Relaxed point defects in Zn2SiO4 (I-42d)

Each is one defect in a periodic cell, named by the atoms that it adds and removes. Nearby atoms may have rearranged, and its site needn't be the most stable one. Unless it was free, the lattice is the bulk crystal's, which may come from another functional.

One interstitial As atom (AsO32Si8Zn16, charge -3), loosely relaxed in r2SCAN:
57
Lattice="0 7.0128 -6.4413 7.0128 0 -6.4413 -7.0128 0 -6.4413" pbc="T T T"
As -0.207 5.289 -17.025
Zn -1.281 5.361 -15.065
Si 3.613 7.005 -14.403
O 0.047 1.582 -13.796
Zn 1.707 4.91 -13.621
O 3.693 5.609 -13.558
O -3.721 5.85 -13.58
O -0.191 5.623 -13.527
Si 0.056 0.23 -12.86
O 1.614 6.613 -12.333
O 1.35 3.577 -12.154
Zn -2.326 5.325 -12.232
Zn 2.5 2.031 -12.086
O -1.392 3.608 -12.078
Zn 4.836 5.193 -11.986
Si 0.002 3.598 -11.23
O -3.482 4.984 -10.638
Zn -5.087 6.088 -10.587
Zn -1.729 1.163 -10.455
O -3.453 2.236 -10.548
O 3.408 4.865 -10.525
Zn 1.79 5.967 -10.52
O 3.546 2.213 -10.423
O -0.044 2.228 -10.335
O 0.089 4.962 -10.324
Si -3.485 3.641 -9.707
Si 3.425 3.58 -9.519
O -2.33 0.067 -8.976
O 2.263 0.016 -8.884
Zn 1.202 1.681 -8.899
Zn -5.921 2.021 -8.892
O -2.086 3.657 -8.853
O -2.067 7.011 -8.899
Zn -1.079 5.335 -8.794
O 1.989 3.489 -8.734
O -4.808 3.653 -8.74
O 4.585 3.741 -8.402
Si -3.672 0.167 -8.086
O -0.142 1.13 -7.647
Zn -1.7 2.272 -7.515
O 0.119 5.871 -7.34
O 3.541 1.411 -7.164
O -3.521 1.545 -7.232
Zn 5.288 2.376 -7.162
Zn 1.692 4.711 -7.2
Si 0.032 0.133 -6.307
O -1.372 3.283 -5.934
O 5.569 0.433 -5.775
O 1.487 3.538 -5.739
O -5.532 0.384 -5.602
Zn 2.414 1.745 -5.639
O -1.451 0.01 -5.488
O 0.475 1.474 -5.29
Si 0.004 3.12 -4.997
Zn -1.752 1.178 -3.975
O -0.468 2.538 -3.458
O 2.023 0.247 -2.61

One interstitial As atom (AsO32Si8Zn16, charge -1), loosely relaxed in r2SCAN:
57
Lattice="0 7.0128 -6.4413 7.0128 0 -6.4413 -7.0128 0 -6.4413" pbc="T T T"
As -0.393 5.61 -17.159
Zn -1.344 5.432 -15.071
Si 3.576 6.971 -14.446
O -0.037 1.568 -14.048
O 0.065 5.578 -13.758
Zn 1.782 4.668 -13.729
O -3.723 5.784 -13.593
O 3.544 5.617 -13.518
Si 0.029 6.95 -12.867
O 1.36 3.542 -12.159
Zn -2.43 5.21 -12.225
O -1.216 0.433 -12.138
O -1.343 3.612 -12.097
O -1.402 6.843 -12.068
O 1.489 6.944 -12.113
Zn 2.538 2.04 -12.002
Zn 4.686 5.043 -12.03
Si 0.031 3.583 -11.212
O -3.622 4.925 -10.691
O -3.411 2.22 -10.641
Zn -5.151 6.143 -10.649
O 3.368 4.818 -10.514
Zn -1.716 1.196 -10.433
O 3.645 2.173 -10.389
Zn 1.794 5.974 -10.437
O -0.026 2.241 -10.277
O 0.125 4.957 -10.339
O 6.925 3.83 -10.021
Si -3.478 3.592 -9.751
Si 3.465 3.544 -9.497
Zn -5.951 1.987 -9.107
O -2.121 6.885 -8.958
O 2.229 0.033 -8.928
O -2.092 3.651 -8.877
O -2.256 0.199 -8.826
Zn 1.18 1.687 -8.835
O -4.756 3.496 -8.761
Zn -1.031 5.289 -8.818
O 2.063 3.429 -8.672
O 4.691 3.745 -8.455
Si -3.66 0.182 -7.993
Zn -1.722 2.251 -7.535
O -0.029 1.272 -7.365
O 0.156 5.855 -7.397
O 3.619 1.35 -7.164
Zn 5.284 2.397 -7.152
Zn 1.673 4.646 -7.172
O -3.486 1.531 -7.106
Si -6.885 0.288 -6.608
O -1.43 3.228 -5.872
O 1.312 3.28 -5.833
O -5.504 0.406 -5.742
Zn 2.435 1.668 -5.661
Si -0.072 3.039 -4.996
O 0.019 1.546 -4.322
Zn -1.833 0.961 -4.083
O 2.087 0.251 -2.564

One interstitial As atom (AsO32Si8Zn16, charge +1), loosely relaxed in r2SCAN:
57
Lattice="0 7.0128 -6.4413 7.0128 0 -6.4413 -7.0128 0 -6.4413" pbc="T T T"
O 0.097 4.812 -16.921
O 2.285 6.712 -15.541
Zn -0.956 5.369 -15.336
O -2.257 6.86 -15.24
Si 3.566 6.862 -14.579
O -0.141 1.405 -13.789
O 0.176 5.691 -13.792
Zn 1.801 4.608 -13.712
O 3.485 5.585 -13.589
O -3.776 5.843 -13.297
O -1.363 3.782 -12.474
O 1.33 3.41 -12.214
Zn 4.694 5.12 -12.182
Zn -2.354 5.364 -12.087
O 5.489 6.911 -12.093
Zn 2.47 1.86 -11.999
O -1.325 7.004 -12.004
O 1.163 0.261 -11.744
Si -0.109 3.573 -11.467
O -0.564 2.174 -10.747
O 3.477 4.94 -10.681
O -3.445 4.728 -10.619
Zn -5.15 5.556 -10.588
Zn -2.074 0.778 -10.487
O -3.477 2.059 -10.533
O 3.633 2.21 -10.475
O 0.052 4.821 -10.42
Zn 1.749 5.849 -10.414
As 0.476 0.891 -9.916
Si 3.619 3.659 -9.697
Si -3.444 3.428 -9.64
O -2.032 6.883 -8.943
Zn -5.911 1.775 -8.829
O -4.847 3.429 -8.792
O 4.981 3.711 -8.818
Zn -1.043 5.179 -8.844
O -2.1 3.523 -8.723
O 2.302 3.761 -8.728
Zn 1.701 2.005 -8.346
Si -3.619 0.035 -7.932
O 3.431 1.344 -7.355
Zn 5.193 2.435 -7.358
O 0.048 1.375 -7.321
Zn -1.704 2.273 -7.285
O 0.095 5.703 -7.279
O -3.487 1.447 -7.117
Zn 1.736 4.701 -7.14
Si 0.071 0.002 -6.414
Si 6.902 0.067 -6.434
O 1.388 3.348 -5.78
O -1.337 3.468 -5.78
Zn 2.413 1.683 -5.588
O 1.411 0.045 -5.485
Si 0.012 3.413 -4.873
Zn -1.737 1.105 -3.997
O -0.05 2.092 -3.929
O 2.08 0.069 -2.459

One interstitial As atom (AsO32Si8Zn16, charge +3), loosely relaxed in r2SCAN:
57
Lattice="0 7.0128 -6.4413 7.0128 0 -6.4413 -7.0128 0 -6.4413" pbc="T T T"
O 0.074 4.98 -16.671
As -0.565 6.666 -16.343
O -2.152 6.598 -15.577
Si -3.457 6.95 -14.56
Zn -1.56 4.836 -14.276
O 0.06 5.746 -13.853
O 0.033 1.293 -13.708
Zn 1.738 4.688 -13.727
O -3.424 5.581 -13.608
O 3.433 5.663 -13.584
Si -6.849 6.926 -12.867
O -1.347 3.603 -12.372
Zn 2.438 1.796 -12.257
O 1.388 3.461 -12.257
Zn 4.506 5.184 -12.088
O -1.348 6.982 -11.972
Zn -2.342 5.346 -11.849
O 5.838 6.842 -11.75
Zn -1.935 1.737 -11.46
Si 0.029 3.574 -11.382
O 3.539 2.112 -10.688
O 3.328 4.838 -10.611
O -3.484 2.16 -10.487
O -0.179 2.205 -10.51
O -3.508 4.87 -10.456
O 0.011 4.925 -10.467
Zn 1.716 5.921 -10.507
Zn -4.979 6.032 -10.39
Si 3.426 3.455 -9.77
Si -3.48 3.501 -9.542
O 2.211 0.23 -8.863
Zn -5.803 1.719 -8.868
Zn 1.012 1.837 -8.931
O 4.823 3.438 -8.897
Zn -1.087 5.304 -8.854
O 2.132 3.394 -8.769
O -4.867 3.424 -8.697
O -2.11 3.644 -8.681
Si 3.541 0.059 -7.938
Zn 5.384 2.076 -7.713
O -0.109 1.406 -7.387
O -3.302 1.299 -7.26
O 0.129 5.595 -7.327
Zn -1.718 2.479 -7.195
Zn 1.821 4.559 -7.241
O 3.757 1.312 -6.862
Si 0.005 0.08 -6.444
O -1.348 3.646 -5.652
O 1.364 0.136 -5.556
Zn 2.28 1.837 -5.57
O 1.363 3.541 -5.624
O -5.513 0.032 -5.508
Si -0.009 3.573 -4.738
Zn -1.761 1.183 -4.064
O -0.072 2.214 -3.832
O 2.165 0.009 -2.503
O -2.087 0.064 -2.41

One interstitial As atom (AsO32Si8Zn16, charge -2, atomic moments summing to 0.6 μB), loosely relaxed in r2SCAN:
57
Lattice="0 7.0128 -6.4413 7.0128 0 -6.4413 -7.0128 0 -6.4413" pbc="T T T"
As -0.105 5.223 -16.837
Zn -1.39 5.465 -15.013
O -0.061 1.521 -13.764
Zn 1.725 4.923 -13.616
O 3.694 5.603 -13.6
O -3.699 5.852 -13.608
O -0.185 5.63 -13.547
Si 0.064 0.161 -12.878
O 1.612 6.641 -12.343
O 1.336 3.558 -12.193
Zn -2.353 5.341 -12.193
Zn 2.469 2.002 -12.069
O -1.409 3.619 -12.089
Zn 4.807 5.163 -11.996
Si -0.003 3.601 -11.257
O -3.478 2.241 -10.559
O 3.406 4.893 -10.559
O -3.487 4.99 -10.614
Zn -1.763 1.234 -10.49
O 3.589 2.235 -10.477
Zn 1.774 5.992 -10.523
Zn -5.039 6.141 -10.526
O -0.053 2.215 -10.383
O 0.096 4.955 -10.341
Si -3.5 3.636 -9.7
Si 3.424 3.59 -9.574
O -2.372 0.115 -9.014
O 2.319 0.134 -8.875
Zn 1.149 1.708 -8.901
O -2.091 3.634 -8.865
Zn -5.95 2.028 -8.838
O 2.001 3.476 -8.772
Zn -1.075 5.308 -8.807
O -4.824 3.643 -8.731
O 4.58 3.778 -8.459
Si -3.698 0.187 -8.091
Si 3.664 0.012 -7.959
O -0.173 1.142 -7.647
Zn -1.735 2.279 -7.498
O 0.128 5.801 -7.331
O -3.55 1.55 -7.218
Zn 5.285 2.488 -7.222
Zn 1.738 4.69 -7.234
O 3.688 1.364 -7.049
Si 0.016 0.131 -6.32
O -1.346 3.36 -5.957
O 1.492 3.522 -5.771
O 5.685 0.078 -5.571
O -5.544 0.323 -5.609
Zn 2.405 1.707 -5.643
O -1.462 0.012 -5.494
O 0.437 1.469 -5.284
Si 0.025 3.109 -5.05
Zn -1.717 1.194 -3.974
O -0.434 2.618 -3.471
O 1.974 0.256 -2.585
O -2.022 0.001 -2.467

One interstitial As atom (AsO32Si8Zn16, atomic moments summing to 0.6 μB), loosely relaxed in r2SCAN:
57
Lattice="0 7.0128 -6.4413 7.0128 0 -6.4413 -7.0128 0 -6.4413" pbc="T T T"
O 0.115 4.772 -16.89
O -2.177 6.95 -15.392
Zn -0.977 5.371 -15.345
O 2.206 6.518 -15.314
Si 3.535 6.86 -14.47
O -0.195 1.376 -13.9
Zn 1.79 4.694 -13.755
O 0.058 5.682 -13.709
O -3.542 5.712 -13.554
O 3.532 5.59 -13.468
Si -0.024 6.98 -12.724
O -1.385 3.664 -12.391
O 1.353 3.394 -12.297
Zn -2.384 5.27 -12.095
O 5.638 6.933 -12.077
Zn 2.397 1.75 -12.015
Zn 4.741 5.206 -12.05
O 1.392 7.008 -11.898
O -1.366 6.876 -11.809
Si -0.045 3.535 -11.477
O -0.334 2.168 -10.662
O -3.599 4.78 -10.671
Zn -5.254 5.795 -10.694
O -3.449 2.11 -10.58
O 3.479 4.93 -10.62
Zn -1.875 0.991 -10.542
O 3.594 2.207 -10.504
O 0.085 4.819 -10.472
Zn 1.768 5.829 -10.379
As 0.762 0.869 -9.681
Si -3.516 3.483 -9.691
Si 3.578 3.622 -9.667
Zn -1.12 5.214 -8.996
O -2.131 6.909 -8.937
Zn -5.908 1.781 -8.848
O -4.858 3.413 -8.773
O -2.152 3.569 -8.803
O 4.969 3.661 -8.821
O 2.268 3.767 -8.704
Si -3.513 0.042 -8.021
Zn 1.489 2.178 -7.996
O -0.006 5.628 -7.457
O 3.397 1.342 -7.275
Zn -1.771 2.395 -7.292
Zn 5.156 2.406 -7.345
Zn 1.754 4.867 -7.156
O -3.422 1.392 -7.11
O -0.117 1.41 -7.021
O 1.375 3.371 -5.866
O -5.608 0.007 -5.847
O -1.357 3.528 -5.76
Zn 2.355 1.646 -5.512
Si 0.017 3.42 -4.905
Zn -1.771 1.155 -3.968
O -0.022 2.072 -3.99
O 2.131 0.096 -2.479
Si -0.06 0.007 -0.153

One interstitial As atom (AsO32Si8Zn16, charge +2, atomic moments summing to 0.7 μB), loosely relaxed in r2SCAN:
57
Lattice="0 7.0128 -6.4413 7.0128 0 -6.4413 -7.0128 0 -6.4413" pbc="T T T"
O 0.087 4.826 -16.885
O 2.289 6.882 -15.519
Zn -1.046 5.248 -15.298
O -2.209 6.848 -15.328
Si 3.596 6.904 -14.54
O -0.1 1.411 -13.766
O 0.154 5.667 -13.827
Zn 1.794 4.608 -13.698
O 3.474 5.594 -13.605
O -3.729 5.79 -13.415
Si 0.039 6.991 -12.888
O -1.373 3.738 -12.417
O 1.339 3.407 -12.21
Zn 4.651 5.139 -12.152
Zn 2.496 1.855 -12.098
Zn -2.375 5.349 -12.106
O 5.527 6.911 -12.065
O -1.347 7 -12.035
O 1.178 0.254 -11.725
Si -0.084 3.599 -11.449
O 3.432 4.893 -10.662
O -0.456 2.212 -10.619
O -3.436 4.803 -10.576
Zn -2.073 0.848 -10.518
O -3.435 2.133 -10.54
O 3.6 2.152 -10.531
Zn -5.156 5.544 -10.484
Zn 1.744 5.867 -10.451
O 0.044 4.876 -10.447
As 0.503 0.841 -9.969
Si 3.54 3.575 -9.721
Si -3.423 3.481 -9.617
Zn -1.028 5.217 -8.852
O -2.014 6.929 -8.913
Zn -5.902 1.787 -8.835
O -4.84 3.455 -8.794
O 2.176 3.612 -8.795
O 4.88 3.638 -8.8
O -2.079 3.566 -8.711
Zn 1.705 1.938 -8.091
Si -3.577 0.018 -8.013
O 0.012 1.34 -7.39
O 3.465 1.341 -7.252
Zn -1.707 2.317 -7.274
Zn 5.211 2.412 -7.33
O 0.126 5.705 -7.291
O -3.451 1.42 -7.181
Zn 1.754 4.681 -7.204
Si 6.922 0.054 -6.445
O 1.373 3.356 -5.798
O -1.347 3.499 -5.77
O 1.39 0.049 -5.536
Zn 2.373 1.686 -5.481
Si 0.004 3.437 -4.87
Zn -1.734 1.102 -4.019
O -0.048 2.107 -3.934
O 2.114 0.095 -2.528
